Relaxed structures: monolayer ZrS2 on V(100)

The learned potential PET-MAD placed the sheet on the contact. DFT then relaxed the sheet and the contact's outer planes.

The sheet on a slab of the contact (S32V126Zr16), relaxed in r2SCAN+rVV10:
174
Lattice="-11.0344 6.3707 0 -12.8734 -9.556 0 0 0 26.075" pbc="T T F"
V -11.823 -7.736 7.099
V -15.501 -5.612 7.099
V -12.611 -4.854 7.099
V -9.721 -4.095 7.099
V -19.179 -3.489 7.099
V -6.831 -3.337 7.099
V -16.289 -2.73 7.099
V -3.941 -2.579 7.099
V -13.399 -1.972 7.099
V -10.509 -1.213 7.099
V -19.967 -0.607 7.099
V -7.619 -0.455 7.099
V -17.077 0.152 7.099
V -4.729 0.303 7.099
V -14.187 0.91 7.099
V -1.839 1.062 7.099
V -11.297 1.668 7.099
V -8.407 2.427 7.099
V -5.517 3.185 7.099
V -12.085 4.55 7.099
V -9.195 5.309 7.099
V -13.662 -6.674 8.386
V -10.772 -5.916 8.386
V -7.882 -5.157 8.386
V -17.34 -4.551 8.386
V -14.45 -3.792 8.386
V -11.56 -3.034 8.386
V -21.018 -2.427 8.386
V -8.67 -2.275 8.386
V -18.128 -1.669 8.386
V -5.78 -1.517 8.386
V -15.238 -0.91 8.386
V -2.89 -0.758 8.386
V -12.348 -0.152 8.386
V 0 0 8.386
V -9.458 0.607 8.386
V -6.568 1.365 8.386
V -16.026 1.972 8.386
V -3.678 2.124 8.386
V -13.136 2.73 8.386
V -10.246 3.489 8.386
V -7.356 4.247 8.386
V -11.823 -7.736 9.87
V -15.501 -5.612 9.87
V -12.611 -4.854 9.87
V -9.721 -4.095 9.87
V -19.179 -3.489 9.87
V -6.831 -3.337 9.87
V -16.289 -2.73 9.87
V -3.941 -2.579 9.87
V -13.399 -1.972 9.87
V -10.509 -1.213 9.87
V -19.967 -0.607 9.87
V -7.619 -0.455 9.87
V -17.077 0.152 9.87
V -4.729 0.303 9.87
V -14.187 0.91 9.87
V -1.839 1.062 9.87
V -11.297 1.668 9.87
V -8.407 2.427 9.87
V -5.517 3.185 9.87
V -12.085 4.55 9.87
V -9.195 5.309 9.87
V -13.662 -6.674 11.399
V -10.772 -5.916 11.399
V -7.882 -5.157 11.399
V -17.34 -4.551 11.399
V -14.45 -3.792 11.399
V -11.56 -3.034 11.399
V -21.018 -2.427 11.399
V -8.67 -2.275 11.399
V -18.128 -1.669 11.399
V -5.78 -1.517 11.399
V -15.238 -0.91 11.399
V -2.89 -0.758 11.399
V -12.348 -0.152 11.399
V 0 0 11.399
V -9.458 0.607 11.399
V -6.568 1.365 11.399
V -16.026 1.972 11.399
V -3.678 2.124 11.399
V -13.136 2.73 11.399
V -10.246 3.489 11.399
V -7.356 4.247 11.399
V -18.405 -6.347 12.708
V -7.647 -0.454 12.709
V -15.525 -5.653 12.829
V -12.636 -4.926 12.843
V -9.786 -4.19 12.772
V -19.137 -3.459 12.804
V -6.808 -3.295 12.83
V -16.239 -2.627 12.772
V -10.514 -1.264 12.804
V -17.027 0.21 12.843
V -4.767 0.325 12.801
V -11.85 -7.784 12.9
V -21.958 -4.3 12.862
V -3.947 -2.537 12.908
V -13.376 -1.972 12.852
V -19.955 -0.627 12.852
V -14.159 0.957 12.9
V -1.878 1.045 12.908
V -11.196 1.599 12.863
V -8.284 2.356 12.915
V -12.035 4.521 12.852
V -17.186 -4.387 14.049
V -8.735 -2.489 14.048
V -7.862 -5.113 14.124
V -14.479 -3.831 14.125
V -11.547 -3.175 14.304
V -17.999 -1.61 14.304
V -12.895 2.657 14.289
V -10.85 6.197 14.289
V -16.973 -7.186 14.404
V -10.879 -6.056 14.425
V -19.841 -5.525 14.419
V -20.925 -2.398 14.4
V -6.205 -1.276 14.405
V -2.828 -0.795 14.376
V -15.17 -0.748 14.424
V -12.327 -0.247 14.4
V -9.078 0.377 14.42
V -9.991 3.34 14.363
V -13.757 -6.865 14.498
V -6.338 1.232 14.488
V -15.909 2.15 14.497
S -12.853 -4.861 15.331
S -21.715 -4.432 15.338
S -9.644 -4.35 15.343
S -16.029 -2.67 15.345
S -17.193 0.364 15.331
S -10.962 1.454 15.34
S -4.402 -2.123 15.394
S -2.465 1.232 15.394
S -11.96 4.477 15.424
S -11.852 -7.946 15.512
S -14.022 1.04 15.511
S -8.088 2.242 15.6
S -17.88 -5.374 15.899
S -8.229 -1.397 15.9
S -19.324 -2.335 15.986
S -11.582 -1.666 15.987
Zr -13.732 -2.77 16.761
Zr -19.448 0.078 16.758
Zr -4.464 0.15 16.838
Zr -15.615 -6.3 16.991
Zr -6.294 -2.895 16.991
Zr -0.859 0.271 17.093
Zr -13.8 3.338 17.094
Zr -10.077 3.388 17.272
Zr -12.057 -6.148 17.381
Zr -21.243 -2.912 17.425
Zr -15.681 0.316 17.382
Zr -12.038 0.28 17.429
Zr -17.568 -3.192 17.523
Zr -9.963 -2.761 17.523
Zr -7.959 0.377 17.548
Zr -6.409 3.064 17.548
S -15.41 -4.151 18.33
S -8.052 -4.15 18.327
S -2.692 -0.873 18.39
S -11.948 -3.882 18.504
S -17.59 -0.911 18.501
S -6.106 -0.886 18.538
S -4.389 2.089 18.538
S -13.865 -7.257 18.618
S -10.096 -7.065 18.597
S -13.906 -0.924 18.598
S -15.624 2.437 18.617
S -11.962 2.47 18.678
S -10.224 5.48 18.677
S -19.489 -4.198 18.815
S -10.047 -0.595 18.818
S -8.462 2.457 18.953

The sheet on a slab of the contact (S32V147Zr16), relaxed in r2SCAN+rVV10:
195
Lattice="-11.0344 6.3707 0 -12.8734 -9.556 0 0 0 27.7275" pbc="T T F"
V -13.662 -6.674 7.106
V -10.772 -5.916 7.106
V -7.882 -5.157 7.106
V -17.34 -4.551 7.106
V -14.45 -3.792 7.106
V -11.56 -3.034 7.106
V -21.018 -2.427 7.106
V -8.67 -2.275 7.106
V -18.128 -1.669 7.106
V -5.78 -1.517 7.106
V -15.238 -0.91 7.106
V -2.89 -0.758 7.106
V -12.348 -0.152 7.106
V 0 0 7.106
V -9.458 0.607 7.106
V -6.568 1.365 7.106
V -16.026 1.972 7.106
V -3.678 2.124 7.106
V -13.136 2.73 7.106
V -10.246 3.489 7.106
V -7.356 4.247 7.106
V -11.823 -7.736 8.395
V -15.501 -5.612 8.395
V -12.611 -4.854 8.395
V -9.721 -4.095 8.395
V -19.179 -3.489 8.395
V -6.831 -3.337 8.395
V -16.289 -2.73 8.395
V -3.941 -2.579 8.395
V -13.399 -1.972 8.395
V -10.509 -1.213 8.395
V -19.967 -0.607 8.395
V -7.619 -0.455 8.395
V -17.077 0.152 8.395
V -4.729 0.303 8.395
V -14.187 0.91 8.395
V -1.839 1.062 8.395
V -11.297 1.668 8.395
V -8.407 2.427 8.395
V -5.517 3.185 8.395
V -12.085 4.55 8.395
V -9.195 5.309 8.395
V -13.662 -6.674 9.878
V -10.772 -5.916 9.878
V -7.882 -5.157 9.878
V -17.34 -4.551 9.878
V -14.45 -3.792 9.878
V -11.56 -3.034 9.878
V -21.018 -2.427 9.878
V -8.67 -2.275 9.878
V -18.128 -1.669 9.878
V -5.78 -1.517 9.878
V -15.238 -0.91 9.878
V -2.89 -0.758 9.878
V -12.348 -0.152 9.878
V 0 0 9.878
V -9.458 0.607 9.878
V -6.568 1.365 9.878
V -16.026 1.972 9.878
V -3.678 2.124 9.878
V -13.136 2.73 9.878
V -10.246 3.489 9.878
V -7.356 4.247 9.878
V -11.823 -7.736 11.395
V -15.501 -5.612 11.395
V -12.611 -4.854 11.395
V -9.721 -4.095 11.395
V -19.179 -3.489 11.395
V -6.831 -3.337 11.395
V -16.289 -2.73 11.395
V -3.941 -2.579 11.395
V -13.399 -1.972 11.395
V -10.509 -1.213 11.395
V -19.967 -0.607 11.395
V -7.619 -0.455 11.395
V -17.077 0.152 11.395
V -4.729 0.303 11.395
V -14.187 0.91 11.395
V -1.839 1.062 11.395
V -11.297 1.668 11.395
V -8.407 2.427 11.395
V -5.517 3.185 11.395
V -12.085 4.55 11.395
V -9.195 5.309 11.395
V -13.662 -6.674 12.872
V -10.772 -5.916 12.872
V -7.882 -5.157 12.872
V -17.34 -4.551 12.872
V -14.45 -3.792 12.872
V -11.56 -3.034 12.872
V -21.018 -2.427 12.872
V -8.67 -2.275 12.872
V -18.128 -1.669 12.872
V -5.78 -1.517 12.872
V -15.238 -0.91 12.872
V -2.89 -0.758 12.872
V -12.348 -0.152 12.872
V 0 0 12.872
V -9.458 0.607 12.872
V -6.568 1.365 12.872
V -16.026 1.972 12.872
V -3.678 2.124 12.872
V -13.136 2.73 12.872
V -10.246 3.489 12.872
V -7.356 4.247 12.872
V -19.23 -3.458 14.219
V -18.365 -6.31 14.328
V -9.718 -4.11 14.347
V -6.815 -3.285 14.317
V -16.328 -2.782 14.326
V -3.943 -2.518 14.323
V -13.424 -2.055 14.337
V -10.563 -1.24 14.324
V -19.929 -0.587 14.325
V -7.599 -0.405 14.338
V -17.081 0.205 14.277
V -4.668 0.367 14.336
V -14.219 0.869 14.338
V -11.333 1.63 14.316
V -8.453 2.404 14.277
V -12.07 4.557 14.347
V -9.192 5.267 14.325
V -14.637 -8.482 14.413
V -11.69 -7.811 14.438
V -15.479 -5.624 14.385
V -12.582 -4.924 14.412
V -18.086 -1.603 15.637
V -7.392 4.18 15.638
V -17.62 -4.387 15.7
V -8.674 -2.152 15.655
V -15.366 -1.028 15.66
V -6.523 1.538 15.662
V -13.241 2.677 15.654
V -7.824 -5.075 15.767
V -5.678 -1.409 15.822
V -12.392 -0.292 15.826
V -9.585 0.544 15.837
V -16.033 2.115 15.837
V -10.285 3.402 15.765
V -16.376 -7.346 15.947
V -13.324 -6.866 15.93
V -14.434 -3.985 15.941
V -11.629 -3.134 15.865
V -2.836 -0.646 15.865
V -10.859 6.242 15.949
V -10.569 -5.997 15.95
V -20.527 -2.706 16.03
S -6.95 -3.091 16.81
S -13.686 -1.962 16.807
S -16.904 0.24 16.796
S -4.876 0.54 16.806
S -11.566 1.653 16.81
S -8.394 2.235 16.795
S -16.037 -5.299 16.925
S -3.746 -2.489 16.857
S -10.49 -1.424 16.859
S -14.535 -8.499 17.007
S -11.324 -8.02 16.987
S -12.514 -5.001 17.007
S -9.06 -5.57 17.639
S -10.477 4.72 17.638
S -20.215 -4.59 17.765
S -18.74 -2.029 17.767
Zr -7.145 0.074 18.109
Zr -14.412 0.234 18.114
Zr -18.069 -6.15 18.322
Zr -16.308 -3.106 18.316
Zr -9.145 -3.106 18.378
Zr -12.649 3.56 18.38
Zr -14.454 -6.208 18.647
Zr -12.692 -3.1 18.82
Zr -5.335 -2.987 18.815
Zr -10.85 0.203 18.817
Zr -3.394 0.274 18.824
Zr -12.827 -9.148 18.948
Zr -11.099 -6.152 18.948
Zr -18.302 0.051 19.245
Zr -8.926 3.545 19.24
Zr -19.847 -3.098 19.692
S -16.106 -0.961 19.749
S -8.829 -0.908 19.741
S -6.953 2.146 19.743
S -14.396 2.189 19.741
S -12.763 -0.814 19.916
S -5.407 -0.82 19.911
S -16.393 -7.167 20.014
S -14.59 -4.049 20.009
S -7.245 -4.011 20.108
S -10.913 2.371 20.107
S -17.796 -4.276 20.164
S -10.81 -3.936 20.185
S -1.731 -0.95 20.183
S -12.836 -7.146 20.462
S -22.026 -3.93 20.643
S -20.219 -0.795 20.644
